Relaxed point defects in AlPO4 (P21)

Each is one defect in a periodic cell, named by the atoms that it adds and removes. Nearby atoms may have rearranged, and its site needn't be the most stable one. Unless it was free, the lattice is the bulk crystal's, which may come from another functional.

One Al vacancy (Al15O64P16, net moment 1 μB), relaxed in r2SCAN:
95
Lattice="7.7107 -8.3068 4.4296 7.7107 8.3068 4.4296 -4.9482 24.9205 8.6472" pbc="T T T"
P 0.402 2.578 1.473
O 1.705 3.291 1.757
Al 2.868 3.867 2.926
O 2.655 5.577 2.974
O 2.862 7.662 4.268
O 7.618 -0.468 4.419
O 2.509 3.045 4.414
O 7.533 3.554 4.373
O 7.654 -5.556 4.47
O 7.261 7.173 4.736
O 2.536 10.218 5.318
P 2.801 11.683 5.646
Al 2.448 8.525 5.711
P 7.908 3.233 5.819
Al -2.68 16.414 5.837
O 8.437 9.289 5.914
O 4.274 11.865 6.018
Al 7.569 0.019 6.084
O 7.826 1.733 6.071
O 4.289 3.454 6.108
O 9.339 3.692 6.102
O 5.751 8.384 6.122
O 1 15.831 6.228
O 6.029 -0.319 6.823
O 6.974 3.97 6.77
O 1.918 12.13 6.808
O 3.727 15.371 6.814
O -1.415 15.759 6.832
O 5.022 6.069 6.873
O 7.025 11.32 6.865
O 8.721 -0.886 7.028
O 9.744 6.337 6.963
O 3.47 8.032 7.03
Al 5.333 4.395 7.14
P 4.948 7.576 7.133
Al 10.287 4.656 7.186
P 10.149 7.777 7.229
O 8.915 8.842 7.232
Al 5.496 12.145 7.229
P 10.178 -1.219 7.347
Al 0.269 12.397 7.296
P -0.005 15.525 7.343
O 5.664 13.885 7.389
P 5.093 15.302 7.51
O 0.111 14.063 7.77
O 0.314 16.438 8.528
O 5.376 7.823 8.593
O 10.616 7.939 8.658
O 5.033 11.46 8.748
O -0.038 20.347 8.7
O 5.062 20.539 8.792
O 10.156 4.242 8.865
O 4.915 15.667 8.981
O 5.331 18.304 9.883
P 5.431 19.816 10.08
Al 0.25 24.73 10.113
P 5.375 11.24 10.219
P 0.141 19.976 10.162
P 10.589 11.228 10.323
O 0.84 26.34 10.307
Al 10.327 8.085 10.379
Al 4.958 16.678 10.411
O -0.31 18.533 10.388
O -1.477 24.847 10.445
O 6.871 11.481 10.459
O 6.852 20.204 10.494
O 4.985 9.817 10.604
O 8.52 16.428 10.59
O 1.613 20.107 10.566
O 10.527 9.765 10.759
O 3.536 23.958 10.776
O -0.702 20.944 10.999
O 4.59 12.224 11.083
O 7.718 14.121 11.138
O -0.472 28.319 11.128
O 9.602 12.04 11.152
O 4.456 20.258 11.168
O 2.761 14.309 11.31
O 1.096 23.736 11.26
O 3.495 16.662 11.367
Al 7.94 12.43 11.468
P 7.657 15.594 11.533
O 6.22 16.089 11.456
Al 2.84 20.459 11.743
P 2.507 23.569 11.839
P 2.398 15.695 11.873
O 2.68 22.11 12.268
O 8.164 15.745 12.969
O 7.687 19.72 13.129
P 8.256 19.515 14.531
Al 7.613 25.117 14.616
O 9.565 20.271 14.698
O 6.105 24.297 14.895
O 8.786 24.496 15.721
Al 10.646 20.905 15.909
